Relaxed structures from a DFT study of these cases:
- N on O's site near the interface of amorphous Al2O3 on amorphous InGaZnO4
- N on O's site with added H near the interface of amorphous Al2O3 on amorphous InGaZnO4

They can include metastable forms and reference structures, such as a clean host or a free molecule. Learned potentials proposed many of the starting structures, and made any amorphous part.

A periodic cell (Al52Ga20HIn20NO157Zn20, charge +2), relaxed in r2SCAN:
271
Lattice="11 0 0 0 11 0 0 0 25.6374" pbc="T T T"
O 7.572 9.477 0.234
Ga 8.283 3.752 0.298
O 0.277 9.914 0.252
In 2.57 3.949 0.493
Zn 6.929 0.244 0.673
Zn 3.533 0.541 0.66
O 5.692 7.191 0.677
Ga 5.684 5.297 1.071
O 8.955 5.323 1.107
In 3.553 7.501 1.1
O 1.377 7.718 1.148
In 9.411 9.09 1.062
O 5.851 3.221 1.176
In 10.941 6.141 1.161
O 3.833 5.374 1.338
O 3.072 2.202 1.635
O 9.082 2.704 1.626
O 3.34 9.815 1.579
Zn -0.001 2.891 1.651
O 0.392 0.968 1.751
Zn 1.465 9.642 1.859
O 0.91 4.489 2.204
O 5.837 0.289 2.36
O 9.669 7.54 2.541
O 8.803 10.602 2.477
Ga 5.8 2.119 2.578
O 6.374 5.546 2.862
Zn 8.446 5.821 2.97
Ga 10.38 0.284 3.115
O 4.242 7.707 3.114
Ga 2.837 2.023 3.43
Zn 8.855 2.853 3.528
O 0.433 9.733 3.543
In 4.272 9.889 3.465
O 1.086 6.736 3.781
O 7.146 2.093 3.863
O 4.589 2.682 3.893
Zn 4.945 4.692 3.943
Ga 1.334 4.887 3.994
Ga 10.753 7.989 3.983
O 2.906 0.357 4.138
In 7.363 10.909 4.133
In 6.015 7.317 4.242
O 9.355 4.536 4.253
O 1.648 3.017 4.373
Zn 2.887 7.149 4.397
O 10.108 1.459 4.511
O 6.012 9.377 4.456
O 3.196 5.199 4.607
O 7.916 6.868 4.939
Zn 1.628 10.246 5.104
O 2.997 8.891 5.221
O 8.774 10.049 5.439
Ga 5.736 2.413 5.485
O 6.15 4.247 5.51
Zn 0.136 2.896 5.656
O 10.609 8.086 5.789
O 0.819 4.872 5.94
In 8.267 4.974 5.939
O 6.54 0.849 5.966
O 5.067 6.878 6.102
In 2.778 4.021 6.389
In 9.765 0.492 6.503
In 8.607 8.223 6.515
O 4.187 2.349 6.627
Zn 0.212 6.501 6.732
O 0.789 10.699 6.795
In 3.984 8.4 6.974
O 9.748 2.582 7.069
O 1.5 2.468 7.181
Zn 2.811 0.968 7.311
Zn 5.649 5.422 7.279
O 9.3 6.296 7.397
O 1.725 7.633 7.626
O 7.397 4.331 7.733
O 6.985 8.816 7.706
O 4.063 10.454 7.69
In 6.287 10.836 7.741
O 4.01 4.603 8.002
Ga 0.842 9.255 7.97
O 8.449 0.372 8.177
In 8.09 2.502 8.535
Ga 4.533 2.843 8.512
O 6.078 1.824 8.688
O 10.153 9.055 8.716
In 0.189 3.077 8.753
Zn 8.376 5.513 9.028
O 4.292 8.102 9.038
O 6.162 6.077 9.21
O 3.236 1.682 9.339
Zn 2.255 7.118 9.397
O 1.953 9.81 9.403
In 6.465 8.134 9.61
O 9.374 3.832 9.656
Ga 3.872 9.819 9.662
O 10.934 1.252 9.783
O 1.619 4.004 9.933
O 5.782 10.274 9.883
Zn 1.682 0.6 9.971
In 9.391 10.91 10.03
Ga 10.059 7.899 10.206
Ga 4.898 5.341 10.319
O 8.365 7.098 10.274
O 4.761 3.521 10.351
O 0.511 6.834 10.397
Zn 6.094 1.217 10.584
O 8.042 1.471 10.614
O 3.31 6.307 10.725
Ga 2.977 3.07 10.835
O 9.794 9.367 11.363
In 1.168 5.238 11.641
N 3.549 9.427 11.634
O 2.249 1.443 11.743
In 9.187 2.828 11.71
Ga 4.253 7.502 11.912
O 5.526 5.974 12.02
Zn 7.635 6.317 12.038
H 3.043 1.021 12.129
O 5.959 8.468 12.076
O 5.124 1.173 12.256
O 10.99 3.557 12.315
O 2.893 4.142 12.377
O 8.182 4.548 12.408
Zn 5.18 10.253 12.458
O 10.065 1.016 12.783
Ga 0.846 1.312 13.042
Ga 9.849 9.001 13.173
Ga 2.353 9.136 13.214
O 8.377 7.757 13.279
Zn 4.34 4.868 13.356
O 3.275 7.376 13.438
O 0.598 8.311 13.409
O 0.557 5.606 13.638
Ga 5.903 2.034 13.675
O 7.755 2.171 13.74
O 1.617 10.801 13.797
Ga 6.782 8.423 13.883
O 5.867 3.845 13.951
Al 7.748 4.047 14.046
Al 0.062 3.986 14.125
O 6.34 10.204 14.093
O 1.015 2.506 14.36
Al 0.662 7.01 14.629
O 9.521 9.945 14.693
In 9.274 1.069 14.818
O 9.42 3.763 14.854
O 7.474 5.582 15.015
O 3.172 9.266 15.019
O 5.741 7.605 15.238
O 4.136 5.7 15.269
Al 3.667 7.527 15.279
O 5.303 1.451 15.36
O 10.249 7.254 15.641
Al 1.988 10.465 15.554
O 2.007 6.793 15.698
Al 6.191 10.951 15.698
O 3.08 3.416 15.824
Al 5.827 5.697 15.804
Al 8.678 6.492 16.01
Al 1.427 2.524 16.101
O 0.67 4.278 16.051
Al 2.467 5.068 16.061
O 7.819 0.348 16.248
Al 9.872 8.982 16.192
O 2.272 0.995 16.292
O 8.181 8.227 16.33
O 0.564 9.662 16.316
Al 4.598 2.767 16.406
O 10.541 1.878 16.492
Al 9.802 3.57 16.683
O 5.755 4.103 16.732
O 5.556 9.744 16.794
Al 6.525 8.203 16.947
O 8.937 5.163 17.184
O 8.073 2.835 17.267
O 3.961 7.675 17.271
O 6.633 6.371 17.376
Al 7.271 4.363 17.615
O 2.789 10.185 17.715
Al 7.892 1.18 17.804
O 2.515 5.23 17.835
O 4.312 1.949 17.924
Al 4.228 9.308 17.861
O 1.557 2.585 18.048
Al 1.06 9.608 18.023
Al 2.664 1.056 18.135
Al 2.742 6.891 18.324
O 10.154 9.104 18.393
O 10.336 3.527 18.496
O 1.373 7.968 18.543
Al 10.893 1.789 18.621
Al 1.168 4.305 18.636
O 6.481 0.537 18.653
O 6.753 8.496 18.718
O 0.876 0.199 18.806
O 9.327 0.821 18.756
O 0.129 5.756 18.896
Al 9.456 5.052 19.211
Al 7.205 6.782 19.158
Al 10.702 7.454 19.221
O 7.477 4.766 19.332
O 8.957 6.855 19.324
Al 5.124 1.53 19.475
O 4.569 9.348 19.646
Al 9.485 10.285 19.605
Al 6.391 9.972 19.799
O 3.345 0.911 19.887
O 3.459 6.75 19.937
O 1.876 4.244 20.338
O 0.451 1.911 20.428
O 5.949 6.397 20.363
O 5.995 2.817 20.454
O 8.012 10.165 20.499
Al 0.985 0.192 20.691
Al 6.152 4.632 20.798
Al 4.848 7.773 20.756
O 2.098 9.765 20.845
O 5.575 0.365 20.885
O 9.763 4.716 20.94
Al 3.776 10.502 20.943
Al 2.953 5.476 21.043
O 0.125 7.486 20.965
O 10.476 10.303 21.028
Al 1.293 2.993 21.472
O 6.205 8.79 21.469
O 4.372 4.581 21.642
Al 6.597 1.669 21.823
Al 0.042 5.775 21.812
Al 1.688 8.197 21.775
O 3.613 8.215 22.026
O 1.803 6.291 22.123
Al 7.6 9.624 22.136
O 8.267 2.343 22.249
O 7.188 4.859 22.306
Al 8.865 4.186 22.392
O 0.988 0.468 22.506
O 2.685 2.456 22.499
O 0.43 3.979 22.632
Al 10.61 10.235 22.846
O 3.867 10.933 22.759
Al 4.136 3.371 22.921
O 6.995 0.109 23.014
O 9.069 9.079 22.981
O 5.609 2.405 23.13
O 9.782 5.957 23.08
Al 2.456 0.847 23.295
O 0.77 8.857 23.269
O 5.023 6.431 23.635
Al 6.583 5.761 23.716
Al 4.144 7.903 23.658
Al 5.35 10.826 23.743
Al 9.272 7.471 23.771
Al 8.698 1.709 23.869
O 10 0.525 24.175
O 9.308 3.548 24.204
O 7.577 7.168 24.207
Al 0.097 3.927 24.332
O 5.356 9.123 24.261
O 4.056 3.478 24.689
O 2.818 8.033 24.779
O 2.131 0.532 24.955
Al 5.706 2.642 25.023
Al 1.04 8.399 25.02
O 6.691 4.609 25.102
O 5.196 0.81 25.232
O 7.507 1.955 25.189
O 0.99 5.145 25.216
O 10.264 7.665 25.233
Al 6.551 8.221 25.217
O 0.57 2.574 25.355
Al 0.431 0.741 25.507

A periodic cell (Al52Ga20HIn20NO157Zn20, charge +3, net moment 1 μB), relaxed in r2SCAN:
271
Lattice="11 0 0 0 11 0 0 0 25.6374" pbc="T T T"
Ga 8.318 3.708 0.087
O 7.61 9.435 0.177
O 0.285 9.88 0.26
In 2.629 3.983 0.521
Zn 3.494 0.543 0.694
O 5.776 7.173 0.708
Zn 6.823 0.05 0.815
In 9.435 9.054 1.049
Ga 5.732 5.282 1.1
In 3.622 7.516 1.104
O 1.426 7.707 1.147
O 5.811 3.183 1.175
O 9.024 5.193 1.169
In 0.027 6.126 1.186
O 3.884 5.393 1.351
O 2.987 2.197 1.643
Zn 0.11 2.876 1.601
O 9.143 2.993 1.624
O 3.353 9.801 1.587
O 0.256 0.96 1.7
Zn 1.48 9.614 1.867
O 0.964 4.474 2.201
O 5.767 0.268 2.42
O 9.68 7.487 2.513
O 8.754 10.573 2.45
Ga 5.833 2.11 2.596
O 6.421 5.523 2.875
Zn 8.456 5.821 3.045
Ga 10.337 0.245 3.116
O 4.278 7.701 3.121
Ga 2.852 2.025 3.459
O 0.408 9.712 3.515
In 4.255 9.874 3.51
Zn 8.902 2.864 3.582
O 1.092 6.717 3.733
O 7.227 2.04 3.792
O 4.611 2.662 3.896
Zn 4.977 4.691 3.973
Ga 1.351 4.876 4.007
Ga 10.754 7.956 3.975
O 2.866 0.342 4.125
In 7.363 10.894 4.178
O 9.397 4.544 4.29
In 6.036 7.315 4.272
O 1.643 3.011 4.381
Zn 2.897 7.129 4.374
O 10.116 1.448 4.49
O 6.005 9.374 4.502
O 3.212 5.186 4.6
O 7.943 6.868 4.95
Zn 1.598 10.219 5.102
O 2.981 8.873 5.202
O 8.804 10.052 5.448
Ga 5.712 2.424 5.527
O 6.185 4.223 5.497
Zn 0.149 2.905 5.673
O 10.636 8.084 5.771
O 0.842 4.891 5.942
O 6.544 0.87 5.958
In 8.287 4.968 5.979
O 5.07 6.86 6.107
In 2.78 4.045 6.414
In 9.778 0.506 6.519
In 8.648 8.228 6.549
O 4.162 2.354 6.625
Zn 0.233 6.513 6.752
O 0.803 10.707 6.801
In 3.975 8.384 6.963
O 9.743 2.599 7.051
O 1.497 2.483 7.192
Zn 2.799 0.969 7.309
Zn 5.674 5.43 7.315
O 9.333 6.306 7.408
O 1.744 7.649 7.63
O 7.007 8.829 7.713
O 4.068 10.452 7.65
In 6.297 10.843 7.736
O 7.404 4.351 7.76
O 4.021 4.607 8.008
Ga 0.858 9.268 7.988
O 8.451 0.388 8.176
In 8.088 2.524 8.535
Ga 4.523 2.848 8.516
O 6.074 1.837 8.655
O 10.161 9.05 8.699
In 0.193 3.085 8.764
Zn 8.41 5.525 9.049
O 4.296 8.116 9.027
O 6.159 6.09 9.232
O 3.252 1.665 9.334
Zn 2.262 7.121 9.404
O 1.972 9.825 9.414
In 6.459 8.139 9.61
Ga 3.889 9.846 9.605
O 9.397 3.836 9.665
O 10.927 1.247 9.761
O 1.641 3.993 9.935
O 5.769 10.305 9.877
Zn 1.679 0.62 9.958
In 9.368 10.933 10.044
Ga 10.064 7.904 10.201
Ga 4.914 5.337 10.34
O 8.367 7.117 10.283
O 4.772 3.515 10.358
O 0.513 6.829 10.395
Zn 6.068 1.275 10.567
O 8.019 1.503 10.597
O 3.314 6.299 10.723
Ga 2.994 3.072 10.866
O 9.792 9.38 11.346
In 1.173 5.216 11.635
N 3.492 9.435 11.608
O 2.237 1.45 11.728
In 9.173 2.848 11.701
Ga 4.246 7.477 11.906
O 5.532 5.986 12.032
Zn 7.642 6.324 12.037
H 3.009 1.016 12.142
O 5.873 8.527 12.062
O 5.089 1.232 12.236
O 0.028 3.472 12.319
O 2.875 4.129 12.403
O 8.195 4.56 12.42
Zn 5.162 10.327 12.417
O 10.012 1.005 12.75
Ga 0.791 1.367 12.976
Ga 9.814 9.038 13.158
Ga 2.319 9.14 13.206
O 8.329 7.8 13.267
Zn 4.317 4.88 13.361
O 3.262 7.4 13.43
O 0.565 8.323 13.383
O 0.477 5.598 13.601
Ga 5.872 2.064 13.664
O 7.719 2.183 13.721
O 1.576 10.825 13.734
Ga 6.719 8.455 13.845
O 5.846 3.871 13.986
Al 7.729 4.05 14.043
Al 0.047 3.963 14.12
O 6.313 10.232 14.096
O 0.928 2.438 14.406
Al 0.628 7.008 14.582
O 9.496 9.986 14.682
In 9.258 1.118 14.796
O 9.399 3.715 14.858
O 7.47 5.587 15.02
O 3.117 9.284 15.02
O 5.722 7.617 15.234
O 5.282 1.471 15.349
O 4.102 5.715 15.295
Al 3.63 7.542 15.269
Al 1.923 10.504 15.475
O 10.236 7.287 15.611
O 1.968 6.795 15.659
Al 6.185 10.979 15.69
Al 5.808 5.703 15.778
O 3.047 3.432 15.851
O 0.637 4.289 15.997
Al 8.673 6.524 15.977
Al 1.411 2.522 16.12
Al 2.402 5.077 16.057
Al 9.849 9.012 16.163
O 7.808 0.41 16.251
O 2.254 0.98 16.304
O 8.172 8.246 16.326
O 0.534 9.705 16.295
Al 4.593 2.795 16.382
O 10.544 1.917 16.594
Al 9.829 3.634 16.684
O 5.753 4.12 16.738
O 5.558 9.77 16.804
Al 6.519 8.218 16.928
O 8.968 5.222 17.171
O 8.107 2.897 17.314
O 3.928 7.701 17.257
O 6.624 6.384 17.375
Al 7.284 4.426 17.588
Al 7.898 1.234 17.805
O 2.333 5.277 17.846
O 2.772 10.18 17.797
O 4.316 1.95 17.89
Al 4.225 9.327 17.857
Al 1.038 9.607 17.988
Al 2.671 1.054 18.123
O 1.574 2.59 18.069
Al 2.713 6.917 18.295
O 1.266 7.901 18.425
O 10.106 9.129 18.368
O 10.415 3.661 18.51
Al 10.896 1.812 18.579
O 6.499 0.57 18.678
O 6.77 8.507 18.713
O 0.84 0.186 18.809
O 9.313 0.888 18.799
Al 1.19 4.272 18.787
Al 7.208 6.793 19.141
Al 10.655 7.504 19.233
O 7.46 4.79 19.328
O 8.972 6.821 19.348
Al 5.12 1.562 19.433
Al 9.402 5 19.367
O 0.166 5.757 19.623
Al 9.495 10.326 19.583
O 4.601 9.386 19.651
Al 6.419 9.988 19.785
O 3.38 0.956 19.883
O 3.499 6.763 19.869
O 0.482 1.922 20.412
O 5.945 2.864 20.439
O 2.047 4.135 20.369
O 5.973 6.429 20.382
O 8.037 10.162 20.508
Al 1.016 0.206 20.671
Al 4.853 7.795 20.732
Al 6.114 4.674 20.797
O 5.605 0.394 20.916
O 0.132 8.071 20.879
O 2.182 9.834 20.882
Al 3.833 10.567 20.942
O 9.616 4.386 21.016
Al 2.956 5.527 21.013
O 10.51 10.291 21.012
Al 1.408 2.904 21.49
O 6.197 8.811 21.478
Al 0.04 5.503 21.625
O 4.36 4.639 21.693
Al 6.507 1.733 21.767
Al 1.743 8.281 21.798
O 1.649 6.405 21.852
O 3.624 8.123 22.036
Al 7.632 9.554 22.119
O 8.187 2.158 22.312
O 7.133 4.759 22.315
Al 8.71 3.91 22.407
O 0.984 0.502 22.502
O 2.771 2.381 22.519
O 0.593 3.984 22.598
O 9.955 6.178 22.792
Al 10.644 10.213 22.846
O 3.898 10.884 22.787
Al 4.151 3.385 22.946
O 9.109 9.076 22.953
O 7.062 10.997 23.147
O 5.599 2.361 23.153
Al 2.471 0.795 23.317
O 0.84 8.905 23.302
Al 6.631 5.724 23.72
O 5.084 6.411 23.696
Al 9.367 7.465 23.703
Al 4.175 7.854 23.668
Al 8.377 1.159 23.807
Al 5.352 10.761 23.795
O 9.32 3.845 24.12
O 9.937 0.392 24.152
O 7.665 7.115 24.174
Al 0.115 3.936 24.276
O 5.379 9.066 24.279
O 4.076 3.464 24.709
O 2.848 7.987 24.778
O 2.105 0.517 24.971
Al 1.074 8.376 25.03
Al 5.697 2.59 25.061
O 6.716 4.594 25.12
O 7.544 1.938 25.179
O 1.036 5.097 25.221
O 10.301 7.608 25.226
Al 6.604 8.146 25.182
O 5.212 0.758 25.273
O 0.433 2.522 25.272
Al 0.374 0.71 25.476

A periodic cell (Al52Ga20HIn20NO157Zn20, charge +3, net moment 1 μB), relaxed in r2SCAN:
271
Lattice="11 0 0 0 11 0 0 0 25.6374" pbc="T T T"
Ga 8.334 3.711 0.083
O 7.616 9.425 0.173
O 0.292 9.871 0.255
In 2.641 3.975 0.532
Zn 3.509 0.531 0.714
O 5.782 7.161 0.706
Zn 6.822 0.018 0.851
Ga 5.739 5.273 1.119
In 3.633 7.512 1.115
O 1.433 7.696 1.15
In 9.441 9.039 1.05
O 5.806 3.183 1.186
O 9.031 5.198 1.168
In 0.038 6.114 1.203
O 3.89 5.388 1.365
Zn 0.131 2.867 1.599
O 9.169 3.003 1.615
O 3.356 9.785 1.607
O 0.258 0.951 1.692
O 2.996 2.188 1.659
Zn 1.48 9.603 1.864
O 0.986 4.46 2.206
O 5.742 0.262 2.431
O 8.739 10.564 2.434
O 9.668 7.478 2.525
Ga 5.834 2.106 2.609
O 6.423 5.517 2.898
Zn 8.443 5.826 3.046
Ga 10.321 0.243 3.098
O 4.296 7.677 3.138
Ga 2.852 2.018 3.476
O 0.379 9.697 3.491
In 4.242 9.854 3.543
Zn 8.915 2.877 3.574
O 7.26 2.022 3.749
O 1.074 6.69 3.73
O 4.615 2.653 3.921
Zn 4.983 4.685 3.99
Ga 1.355 4.851 4.023
Ga 10.745 7.94 3.988
O 2.865 0.338 4.144
In 7.354 10.898 4.173
O 9.394 4.559 4.288
In 6.021 7.316 4.348
O 1.622 2.988 4.387
Zn 2.888 7.1 4.359
O 10.11 1.446 4.473
O 6.003 9.379 4.525
O 3.214 5.158 4.633
O 7.928 6.87 5.008
Zn 1.574 10.186 5.057
O 2.944 8.838 5.178
O 6.165 4.214 5.542
O 8.774 10.043 5.464
Ga 5.652 2.427 5.584
Zn 0.168 2.909 5.707
O 10.649 8.098 5.786
O 6.567 0.914 5.957
O 0.86 4.888 5.956
In 8.31 4.968 5.993
O 5.005 6.828 6.157
In 9.74 0.537 6.478
In 2.786 4.068 6.486
In 8.665 8.232 6.61
O 4.104 2.339 6.662
O 0.787 10.748 6.74
Zn 0.276 6.517 6.778
O 9.729 2.619 7.037
In 3.864 8.324 7.009
Zn 2.711 0.872 7.217
O 1.506 2.505 7.245
Zn 5.667 5.382 7.326
O 9.384 6.289 7.416
O 4.117 10.386 7.457
O 1.731 7.662 7.628
In 6.292 10.803 7.677
O 7.418 4.394 7.789
O 6.998 8.801 7.754
Ga 0.772 9.27 7.885
O 8.419 0.421 8.147
O 4.041 4.507 8.148
In 8.056 2.539 8.522
Ga 4.379 2.647 8.621
O 10.057 9.041 8.598
O 6.05 1.85 8.673
In 0.192 3.044 8.798
Zn 8.472 5.514 9.04
O 4.18 8.297 9.138
O 3.308 1.139 9.201
O 5.982 6.104 9.221
O 1.849 9.75 9.342
Ga 3.834 10.155 9.486
Zn 2.224 7.59 9.595
In 6.321 8.136 9.628
O 10.943 1.194 9.746
O 9.396 3.806 9.664
O 5.771 10.335 9.853
O 1.603 4.016 9.967
In 9.348 10.935 9.983
Ga 4.654 5.218 10.115
Ga 9.955 7.929 10.133
Zn 1.651 0.499 10.19
O 8.298 7.079 10.238
O 4.474 3.373 10.435
O 0.46 6.958 10.38
Zn 6.141 1.155 10.534
O 8.032 1.495 10.616
O 3.227 6.351 10.715
Ga 2.748 3.16 11.146
O 9.716 9.389 11.297
In 1.072 5.373 11.605
N 3.348 9.864 11.628
In 9.221 2.834 11.699
O 2.313 1.483 11.754
O 5.493 5.712 11.942
Zn 7.578 6.255 11.955
Ga 4.364 7.181 11.97
O 5.851 8.36 12.01
H 4.16 1.372 12.18
O 5.136 1.243 12.284
O 0.031 3.583 12.28
O 8.193 4.53 12.406
Zn 5.025 10.161 12.522
O 2.728 4.309 12.575
O 10.104 1.061 12.751
Ga 0.917 1.363 12.977
Ga 9.808 9.02 13.105
O 8.346 7.76 13.221
Ga 2.295 9.232 13.161
O 0.566 8.35 13.349
Zn 4.34 4.767 13.398
O 3.296 7.54 13.36
O 0.374 5.675 13.588
O 7.773 2.16 13.723
Ga 5.962 2.049 13.767
Ga 6.748 8.411 13.801
O 1.515 10.825 13.823
O 5.884 3.84 14.042
Al 7.776 4.062 14.043
O 6.291 10.201 14.044
Al 0.068 4.005 14.08
O 0.95 2.485 14.381
Al 0.62 7.056 14.569
O 9.481 9.976 14.627
In 9.354 1.115 14.782
O 9.424 3.734 14.844
O 7.479 5.598 15.01
O 3.13 9.307 15.029
Al 3.643 7.577 15.236
O 5.739 7.628 15.213
O 4.122 5.743 15.252
O 5.297 1.438 15.382
Al 1.939 10.502 15.529
O 1.99 6.811 15.598
O 10.248 7.314 15.624
Al 6.217 10.937 15.674
O 3.077 3.453 15.837
Al 5.819 5.717 15.78
O 0.659 4.314 15.98
Al 2.412 5.099 16.032
Al 8.688 6.534 15.966
Al 1.429 2.546 16.098
Al 9.84 9.033 16.12
O 7.838 0.392 16.222
O 2.273 1.009 16.305
O 8.175 8.259 16.311
O 0.507 9.732 16.312
Al 4.604 2.8 16.401
O 10.565 1.93 16.571
Al 9.847 3.648 16.665
O 5.756 4.133 16.745
O 5.569 9.762 16.798
Al 6.529 8.217 16.93
O 8.974 5.227 17.153
O 3.938 7.702 17.245
O 8.115 2.893 17.284
O 6.632 6.393 17.369
Al 7.3 4.423 17.58
Al 7.913 1.227 17.779
O 2.341 5.295 17.824
Al 4.221 9.332 17.842
O 2.762 10.18 17.764
O 4.321 1.962 17.902
Al 1.018 9.61 18.004
Al 2.669 1.066 18.126
O 1.582 2.609 18.061
Al 2.728 6.926 18.294
O 1.275 7.902 18.419
O 10.123 9.138 18.412
O 10.421 3.669 18.496
Al 10.91 1.825 18.579
O 6.512 0.572 18.661
O 6.789 8.509 18.712
O 0.862 0.204 18.811
O 9.327 0.893 18.782
Al 1.203 4.288 18.777
Al 7.221 6.792 19.14
Al 10.665 7.508 19.239
O 7.474 4.788 19.319
O 8.983 6.816 19.345
Al 5.135 1.56 19.435
Al 9.413 4.999 19.371
O 0.178 5.757 19.622
O 4.606 9.388 19.636
Al 9.501 10.343 19.597
Al 6.428 9.99 19.779
O 3.388 0.953 19.879
O 3.513 6.764 19.866
O 0.493 1.932 20.413
O 5.959 2.861 20.441
O 2.064 4.142 20.358
O 5.985 6.426 20.378
O 8.04 10.181 20.514
Al 1.028 0.215 20.678
Al 4.864 7.796 20.727
Al 6.123 4.671 20.799
O 5.613 0.394 20.906
O 0.147 8.069 20.884
O 2.19 9.836 20.88
Al 3.843 10.567 20.942
O 9.63 4.382 21.017
Al 2.97 5.53 21.013
O 10.519 10.308 21.02
Al 1.426 2.914 21.486
O 6.206 8.815 21.466
Al 0.053 5.505 21.627
O 4.371 4.637 21.693
Al 6.517 1.727 21.772
Al 1.754 8.285 21.802
O 1.662 6.408 21.85
O 3.637 8.126 22.034
Al 7.638 9.558 22.12
O 8.197 2.155 22.314
O 7.145 4.757 22.316
Al 8.721 3.906 22.408
O 1 0.503 22.509
O 2.785 2.383 22.518
O 0.613 3.992 22.597
O 9.963 6.186 22.783
O 3.913 10.886 22.787
Al 10.654 10.214 22.85
Al 4.164 3.385 22.952
O 9.115 9.076 22.952
O 7.066 0.001 23.145
O 5.608 2.358 23.157
Al 2.487 0.799 23.324
O 0.85 8.903 23.304
Al 6.639 5.717 23.724
O 5.094 6.408 23.688
Al 9.373 7.464 23.704
Al 4.182 7.849 23.669
Al 8.384 1.16 23.813
Al 5.36 10.76 23.807
O 9.339 3.849 24.116
O 9.946 0.391 24.153
O 7.673 7.108 24.173
Al 0.133 3.933 24.277
O 5.388 9.062 24.278
O 4.085 3.46 24.714
O 2.857 7.981 24.781
O 2.125 0.509 24.979
Al 1.081 8.365 25.032
Al 5.711 2.588 25.071
O 6.723 4.589 25.126
O 7.554 1.95 25.177
O 1.047 5.092 25.229
O 10.308 7.6 25.227
Al 6.61 8.136 25.181
O 5.227 0.753 25.286
O 0.454 2.515 25.265
Al 0.387 0.702 25.473
